Relaxed structures: Zn0.4375Cd0.5625Se/Hg0.1875Cd0.5Mg0.3125S on Zn0.625Cd0.375Se(001)

Each layer is strained to the substrate's lattice, and an alloy is one quasirandom cell.

Bulk Hg0.1875Cd0.5Mg0.3125S, strained in its (001) plane (8 Cd, 3 Hg, 5 Mg and 16 S atoms), relaxed in r2SCAN+rVV10:
32
Lattice="8.235 0 0 0 8.235 0 0 0 11.5332" pbc="T T T"
Cd 0.018 4.137 0.7
Cd 4.096 4.144 0.685
Hg 0.027 8.205 0.681
Cd 4.096 8.207 0.671
S 6.168 4.126 2.149
S 6.161 8.234 2.138
S 2.064 4.183 2.212
S 2.079 8.166 2.21
Cd 2.082 2.055 3.6
Cd 6.16 2.058 3.614
Mg 2.06 6.177 3.627
Cd 6.142 6.185 3.635
S 0.045 6.182 4.999
S 4.119 2.01 5.123
S 0.006 2.052 5.055
S 4.041 6.248 5.068
Hg 0.021 4.135 6.53
Cd 4.101 4.145 6.494
Mg 4.114 8.232 6.513
Hg 0.041 8.218 6.564
S 6.108 8.17 7.935
S 2.157 0.001 8.005
S 2.084 4.118 8.041
S 6.155 4.167 7.98
Mg 2.059 2.055 9.347
Mg 2.062 6.18 9.349
Cd 6.159 2.038 9.368
Mg 6.174 6.178 9.352
S 0.056 2.072 10.747
S 0.002 6.154 10.675
S 4.117 6.172 10.692
S 4.042 2.061 10.774

A superlattice of the two layers (28 Cd, 4 Hg, 6 Mg, 24 S, 24 Se and 10 Zn atoms), relaxed in r2SCAN:
96
Lattice="8.235 0 0 0 8.235 0 0 0 35.354" pbc="T T T"
Zn 0.03 0.019 0.678
Cd 4.078 -0.001 0.693
Zn 0.029 4.101 0.72
Cd 4.073 4.109 0.75
Se 6.291 4.129 2.149
Se 6.284 8.226 2.092
Se 1.941 0.093 2.21
Se 1.925 4.016 2.269
Zn 1.981 2.027 3.702
Cd 6.222 2.037 3.731
Cd 2.001 6.194 3.74
Cd 6.246 6.201 3.749
Se 3.982 2.052 5.115
Se 0.112 1.934 5.282
Se 4.121 6.173 5.279
Se 0.006 6.287 5.442
Zn 0.033 0.04 6.842
Cd 4.061 0.051 6.834
Cd 0.033 4.061 6.811
Cd 4.05 4.057 6.826
Se 6.283 0.123 8.26
Se 1.928 0.001 8.395
Se 6.174 4.001 8.369
Se 2.026 4.119 8.504
Zn 1.99 2.032 9.791
Zn 6.249 2.031 9.786
Zn 1.982 6.204 9.805
Cd 6.246 6.21 9.787
Se 4.118 2.014 11.011
Se 4.001 6.199 11.15
Se 0.002 2.049 11.256
Se 0.114 6.183 11.388
Cd 4.062 4.057 12.649
Zn 0.034 0.04 12.699
Cd 4.063 0.044 12.727
Zn 0.033 4.077 12.684
Se 6.284 0.015 14.112
Se 6.267 4.102 14.073
Se 1.949 3.982 14.217
Se 1.933 0.128 14.254
Zn 2.014 2.066 15.747
Cd 6.204 2.071 15.742
Cd 2.024 6.162 15.686
Cd 6.222 6.165 15.69
Se 4 2.067 17.179
Se 0.105 2.094 17.269
Se 0.003 6.143 17.348
Se 4.123 6.173 17.253
Cd 4.089 0.021 18.841
Hg 0.034 0.027 18.92
Cd 4.089 4.1 18.859
Cd 0.031 4.097 18.977
S 6.14 0.023 20.333
S 6.142 4.1 20.355
S 2.098 4.17 20.438
S 2.104 8.185 20.419
Cd 2.094 2.054 21.833
Cd 6.151 2.054 21.845
Mg 2.082 6.185 21.812
Cd 6.142 6.188 21.805
S 0.054 6.183 23.162
S 0.007 2.058 23.263
S 4.05 6.246 23.252
S 4.121 2.007 23.352
Hg 0.03 4.154 24.722
Cd 4.103 4.156 24.693
Hg 0.042 8.207 24.745
Mg 4.112 8.216 24.696
S 6.104 8.167 26.104
S 2.09 4.124 26.236
S 6.16 4.187 26.166
S 2.164 8.232 26.177
Mg 2.078 2.044 27.515
Cd 6.151 2.041 27.523
Mg 2.088 6.194 27.524
Mg 6.166 6.196 27.531
S 0.011 6.17 28.795
S 0.062 2.061 28.874
S 4.125 6.184 28.876
S 4.048 2.056 28.955
Cd 0.02 4.144 30.318
Hg 0.028 8.203 30.34
Cd 4.105 4.147 30.392
Cd 4.108 8.21 30.403
S 6.212 4.142 31.806
S 6.199 8.214 31.842
S 2.027 4.2 31.858
S 2.051 8.157 31.897
Cd 2.003 2.073 33.232
Cd 6.247 2.074 33.26
Mg 2.001 6.163 33.297
Cd 6.245 6.165 33.345
S 4.116 2.074 34.612
S 4.042 6.155 34.61
S 0.016 2.071 34.825
S 0.086 6.167 34.837
